Relaxed structures: Cs2PbCl2At2

Films of Cs2PbCl2At2 with (100) faces were cut to different thicknesses. Each has the bulk's composition, and bare surfaces. Indices refer to the conventional cell of the ordered crystal (I4/mmm). The in-plane lattice was held at the bulk's, and all atoms relaxed.

Cs2PbCl2At2 (I4/mmm), relaxed in HSE06:
{"group": "I4/mmm", "cell": {"a": 5.757, "c": 19.659}, "sites": [["At", "4e", 0, 0, 0.1673], ["Cl", "4c", 0, 0.5, 0], ["Cs", "4e", 0, 0, 0.3728], ["Pb", "2a", 0, 0, 0]]}

The (100) surface of Cs2PbCl2At2 (I4/mmm), 5.7 Å film, relaxed in HSE06:
14
Lattice="5.7554 0 0 0 19.7107 0 0 0 15.8283" pbc="T T F"
At 2.878 6.535 6.249
At 2.878 13.175 6.249
Pb 2.878 9.855 6.282
Cl 0 9.855 6.499
Cl 0 0 6.875
Cs 2.878 2.586 7.087
Cs 2.878 17.125 7.087
Cs 0 7.27 8.741
Cs 0 12.441 8.741
Cl 2.878 9.855 8.953
Cl 2.878 0 9.329
Pb 0 0 9.546
At 0 3.32 9.58
At 0 16.391 9.58

The (100) surface of Cs2PbCl2At2 (I4/mmm), 5.7 Å film, relaxed in PBEsol:
14
Lattice="5.6566 0 0 0 19.1208 0 0 0 15.8283" pbc="T T F"
At 2.828 6.289 6.301
Pb 2.828 9.56 6.26
At 2.828 12.832 6.301
Cl 0 9.56 6.474
Cl 0 0 6.898
Cs 2.828 2.477 7.089
Cs 2.828 16.644 7.089
Cs 0 7.083 8.739
Cs 0 12.038 8.739
Cl 2.828 9.56 8.931
Cl 2.828 0 9.355
At 0 3.272 9.528
At 0 15.849 9.528
Pb 0 0 9.568

The (100) surface of Cs2PbCl2At2 (I4/mmm), 5.7 Å film, relaxed in r2SCAN:
14
Lattice="5.7318 0 0 0 19.485 0 0 0 15.8283" pbc="T T F"
Pb 2.866 9.742 6.244
At 2.866 6.426 6.265
At 2.866 13.059 6.265
Cl 0 9.742 6.474
Cl 0 0 6.9
Cs 2.866 2.522 7.05
Cs 2.866 16.963 7.05
Cs 0 7.221 8.778
Cs 0 12.264 8.778
Cl 2.866 9.742 8.929
Cl 2.866 0 9.354
Pb 0 0 9.584
At 0 3.317 9.563
At 0 16.168 9.563

The (100) surface of Cs2PbCl2At2 (I4/mmm), 8.5 Å film, relaxed in HSE06:
21
Lattice="5.7554 0 0 0 19.7107 0 0 0 18.6566" pbc="T T F"
Cl 0 0 6.442
At 2.878 6.563 6.534
At 2.878 13.148 6.534
Pb 2.878 9.855 6.556
Cs 2.878 2.543 6.693
Cs 2.878 17.167 6.693
Cl 0 9.855 6.837
Pb 0 0 9.328
Cl 2.878 0 9.328
At 0 3.297 9.328
Cs 0 7.332 9.328
Cl 2.878 9.855 9.328
Cs 0 12.379 9.328
At 0 16.414 9.328
Cl 0 9.855 11.82
Cs 2.878 2.543 11.963
Cs 2.878 17.167 11.963
At 2.878 6.563 12.123
Pb 2.878 9.855 12.101
At 2.878 13.148 12.123
Cl 0 0 12.215

The (100) surface of Cs2PbCl2At2 (I4/mmm), 8.5 Å film, relaxed in PBEsol:
21
Lattice="5.6566 0 0 0 19.1208 0 0 0 18.6566" pbc="T T F"
Cl 0 0 6.469
At 2.828 6.31 6.645
Pb 2.828 9.56 6.579
At 2.828 12.811 6.645
Cs 2.828 2.437 6.755
Cs 2.828 16.684 6.755
Cl 0 9.56 6.865
Pb 0 0 9.328
Cl 2.828 0 9.328
At 0 3.252 9.328
Cs 0 7.134 9.328
Cl 2.828 9.56 9.328
Cs 0 11.987 9.328
At 0 15.869 9.328
Cl 0 9.56 11.791
Cs 2.828 2.437 11.902
Cs 2.828 16.684 11.902
At 2.828 6.31 12.012
At 2.828 12.811 12.012
Pb 2.828 9.56 12.078
Cl 0 0 12.188

The (100) surface of Cs2PbCl2At2 (I4/mmm), 8.5 Å film, relaxed in r2SCAN:
21
Lattice="5.7318 0 0 0 19.485 0 0 0 18.6566" pbc="T T F"
Cl 0 0 6.44
At 2.866 6.452 6.572
Pb 2.866 9.742 6.552
At 2.866 13.033 6.572
Cs 2.866 2.484 6.69
Cs 2.866 17.001 6.69
Cl 0 9.742 6.84
Pb 0 0 9.328
Cl 2.866 0 9.328
At 0 3.291 9.328
Cs 0 7.263 9.328
Cl 2.866 9.742 9.328
Cs 0 12.222 9.328
At 0 16.194 9.328
Cl 0 9.742 11.817
Cs 2.866 2.484 11.966
Cs 2.866 17.001 11.966
At 2.866 6.452 12.085
Pb 2.866 9.742 12.105
At 2.866 13.033 12.085
Cl 0 0 12.216

The (100) surface of Cs2PbCl2At2 (I4/mmm), 11.3 Å film, relaxed in HSE06:
28
Lattice="5.7554 0 0 0 19.7107 0 0 0 21.4849" pbc="T T F"
At 2.878 6.544 6.34
Pb 2.878 9.855 6.277
At 2.878 13.167 6.34
Cl 0 9.855 6.548
Cl 0 0 6.677
Cs 2.878 2.601 6.945
Cs 2.878 17.11 6.945
Cs 0 7.359 8.986
Cl 2.878 9.855 8.978
Cs 0 12.352 8.986
Pb 0 0 9.427
Cl 2.878 0 9.424
At 0 3.296 9.529
At 0 16.415 9.529
At 2.878 6.559 11.956
At 2.878 13.151 11.956
Cl 0 9.855 12.061
Pb 2.878 9.855 12.058
Cl 0 0 12.507
Cs 2.878 2.497 12.499
Cs 2.878 17.214 12.499
Cs 0 7.255 14.54
Cs 0 12.456 14.54
Cl 2.878 9.855 14.808
Cl 2.878 0 14.937
At 0 3.311 15.145
At 0 16.399 15.145
Pb 0 0 15.208

The (100) surface of Cs2PbCl2At2 (I4/mmm), 11.3 Å film, relaxed in PBEsol:
28
Lattice="5.6566 0 0 0 19.1208 0 0 0 21.4849" pbc="T T F"
Pb 2.828 9.56 6.289
At 2.828 6.297 6.459
At 2.828 12.824 6.459
Cl 0 9.56 6.585
Cl 0 0 6.771
Cs 2.828 2.484 7.079
Cs 2.828 16.636 7.079
Cs 0 7.158 9.025
Cl 2.828 9.56 8.986
Cs 0 11.963 9.025
Pb 0 0 9.525
Cl 2.828 0 9.545
At 0 3.261 9.622
At 0 15.86 9.622
At 2.828 6.3 11.863
Cl 0 9.56 11.94
At 2.828 12.821 11.863
Pb 2.828 9.56 11.96
Cl 0 0 12.498
Cs 2.828 2.402 12.46
Cs 2.828 16.718 12.46
Cs 0 7.076 14.406
Cs 0 12.045 14.406
Cl 2.828 9.56 14.714
Cl 2.828 0 14.9
At 0 3.263 15.026
At 0 15.858 15.026
Pb 0 0 15.196

The (100) surface of Cs2PbCl2At2 (I4/mmm), 11.3 Å film, relaxed in r2SCAN:
28
Lattice="5.7318 0 0 0 19.485 0 0 0 21.4849" pbc="T T F"
Pb 2.866 9.742 6.256
At 2.866 6.433 6.386
At 2.866 13.052 6.386
Cl 0 9.742 6.551
Cl 0 0 6.713
Cs 2.866 2.526 6.966
Cs 2.866 16.959 6.966
Cs 0 7.296 9.027
Cl 2.866 9.742 8.968
Cs 0 12.189 9.027
Pb 0 0 9.485
Cl 2.866 0 9.506
At 0 3.297 9.572
At 0 16.188 9.572
At 2.866 6.445 11.913
At 2.866 13.04 11.913
Cl 0 9.742 11.979
Pb 2.866 9.742 12
Cl 0 0 12.517
Cs 2.866 2.446 12.458
Cs 2.866 17.039 12.458
Cs 0 7.216 14.519
Cs 0 12.269 14.519
Cl 2.866 9.742 14.772
Cl 2.866 0 14.934
At 0 3.31 15.099
At 0 16.175 15.099
Pb 0 0 15.229

The (100) surface of Cs2PbCl2At2 (I4/mmm), 14.1 Å film, relaxed in HSE06:
35
Lattice="5.7554 0 0 0 19.7107 0 0 0 24.3132" pbc="T T F"
Cl 0 0 6.394
At 2.878 6.565 6.525
Pb 2.878 9.855 6.506
At 2.878 13.146 6.525
Cs 2.878 2.578 6.717
Cs 2.878 17.133 6.717
Cl 0 9.855 6.803
Pb 0 0 9.209
Cl 2.878 9.855 9.243
Cl 2.878 0 9.25
At 0 3.293 9.32
Cs 0 7.338 9.252
Cs 0 12.373 9.252
At 0 16.417 9.32
Cl 0 0 12.157
Cs 2.878 2.482 12.157
At 2.878 6.568 12.157
Cl 0 9.855 12.157
Pb 2.878 9.855 12.157
At 2.878 13.143 12.157
Cs 2.878 17.229 12.157
At 0 3.293 14.993
At 0 16.417 14.993
Pb 0 0 15.104
Cl 2.878 0 15.063
Cs 0 7.338 15.061
Cl 2.878 9.855 15.07
Cs 0 12.373 15.061
Cl 0 9.855 17.51
Cs 2.878 2.578 17.596
Cs 2.878 17.133 17.596
At 2.878 6.565 17.788
Pb 2.878 9.855 17.807
At 2.878 13.146 17.788
Cl 0 0 17.919

The (100) surface of Cs2PbCl2At2 (I4/mmm), 14.1 Å film, relaxed in PBEsol:
35
Lattice="5.6566 0 0 0 19.1208 0 0 0 24.3132" pbc="T T F"
Cl 0 0 6.468
Pb 2.828 9.56 6.573
At 2.828 6.312 6.717
At 2.828 12.808 6.717
Cs 2.828 2.463 6.847
Cs 2.828 16.658 6.847
Cl 0 9.56 6.895
Pb 0 0 9.27
Cl 2.828 0 9.35
Cs 0 7.147 9.346
Cl 2.828 9.56 9.296
Cs 0 11.974 9.346
At 0 3.253 9.402
At 0 15.868 9.402
Cl 0 0 12.157
Cs 2.828 2.389 12.157
At 2.828 6.307 12.157
Cl 0 9.56 12.157
Pb 2.828 9.56 12.157
At 2.828 12.813 12.157
Cs 2.828 16.732 12.157
At 0 3.253 14.911
At 0 15.868 14.911
Pb 0 0 15.043
Cl 2.828 0 14.963
Cs 0 7.147 14.968
Cl 2.828 9.56 15.017
Cs 0 11.974 14.968
Cl 0 9.56 17.419
Cs 2.828 2.463 17.466
Cs 2.828 16.658 17.466
At 2.828 6.312 17.596
At 2.828 12.808 17.596
Pb 2.828 9.56 17.74
Cl 0 0 17.846

The (100) surface of Cs2PbCl2At2 (I4/mmm), 14.1 Å film, relaxed in r2SCAN:
35
Lattice="5.7318 0 0 0 19.485 0 0 0 24.3132" pbc="T T F"
Cl 0 0 6.405
Pb 2.866 9.742 6.508
At 2.866 6.451 6.605
At 2.866 13.034 6.605
Cs 2.866 2.508 6.737
Cs 2.866 16.977 6.737
Cl 0 9.742 6.826
Pb 0 0 9.234
Cl 2.866 0 9.304
Cs 0 7.279 9.306
Cl 2.866 9.742 9.252
Cs 0 12.206 9.306
At 0 3.293 9.359
At 0 16.192 9.359
Cl 0 0 12.157
Cs 2.866 2.433 12.157
At 2.866 6.452 12.157
Cl 0 9.742 12.157
Pb 2.866 9.742 12.157
At 2.866 13.033 12.157
Cs 2.866 17.052 12.157
Cl 2.866 0 15.01
At 0 3.293 14.955
Cs 0 7.279 15.007
Cs 0 12.206 15.007
At 0 16.192 14.955
Pb 0 0 15.079
Cl 2.866 9.742 15.062
Cl 0 9.742 17.487
Cs 2.866 2.508 17.576
Cs 2.866 16.977 17.576
At 2.866 6.451 17.708
At 2.866 13.034 17.708
Pb 2.866 9.742 17.805
Cl 0 0 17.908
